Relaxed structures: P42/mnm SnO2(100) on Pnma CaSnO3(001)

3 cells of SnO2(100) on 1 of CaSnO3(001), with [01-1] along [100]; the film is strained by +1.3% and −3.1% in the plane and +1.4% along its normal. The learned potential PET-MAD placed the film on the substrate, for up to three pairs of terminations. DFT then relaxed up to 6 Å on each side of the interface, with the rest of the substrate held and the rest of the film rigid, and the same atoms of each slab alone.

The strained slab of P42/mnm SnO2(100) alone (48 O and 24 Sn atoms), relaxed in r2SCAN+rVV10:
72
Lattice="5.6828 0 0 0 7.8854 0 0 0 32" pbc="T T F"
O 3.142 1.844 6.532
O 5.036 4.472 6.532
O 1.248 7.101 6.532
Sn 2.697 0.174 7.548
Sn 4.591 2.802 7.549
Sn 0.803 5.431 7.548
O 4.546 0.86 8.408
O 0.757 3.489 8.408
O 2.651 6.117 8.408
O 1.646 0.894 9.108
O 3.54 3.523 9.109
O 5.435 6.151 9.108
Sn 5.597 0.136 9.986
Sn 1.808 2.764 9.986
Sn 3.703 5.393 9.986
O 0.111 1.98 10.896
O 2.006 4.609 10.896
O 3.9 7.238 10.896
O 2.955 1.976 11.472
O 4.848 4.604 11.473
O 1.06 7.233 11.472
Sn 2.748 0.138 12.387
Sn 4.642 2.767 12.387
Sn 0.854 5.395 12.387
O 4.409 0.953 13.341
O 0.621 3.582 13.341
O 2.515 6.21 13.341
O 1.567 0.954 13.842
O 3.461 3.583 13.842
O 5.355 6.211 13.842
Sn 5.59 0.137 14.796
Sn 1.801 2.766 14.796
Sn 3.696 5.394 14.796
O 0.138 1.954 15.747
O 2.033 4.582 15.747
O 3.927 7.211 15.747
O 2.979 1.954 16.254
O 4.873 4.582 16.254
O 1.085 7.21 16.254
Sn 2.748 0.138 17.204
Sn 4.642 2.767 17.204
Sn 0.854 5.395 17.204
O 4.409 0.953 18.158
O 0.621 3.582 18.158
O 2.515 6.21 18.158
O 1.567 0.954 18.659
O 3.461 3.583 18.659
O 5.355 6.211 18.659
Sn 5.59 0.137 19.613
Sn 1.801 2.766 19.613
Sn 3.696 5.394 19.613
O 0.115 1.975 20.526
O 2.009 4.604 20.526
O 3.903 7.232 20.526
O 2.952 1.979 21.108
O 4.847 4.607 21.108
O 1.058 7.236 21.108
Sn 2.756 0.133 22.017
Sn 4.651 2.761 22.017
Sn 0.862 5.39 22.017
O 4.485 0.894 22.895
O 0.697 3.523 22.895
O 2.591 6.151 22.895
O 1.702 0.859 23.594
O 3.597 3.487 23.594
O 5.491 6.116 23.594
Sn 5.544 0.171 24.456
Sn 1.756 2.799 24.456
Sn 3.65 5.428 24.456
O 0.317 1.836 25.478
O 2.211 4.464 25.478
O 4.105 7.093 25.478
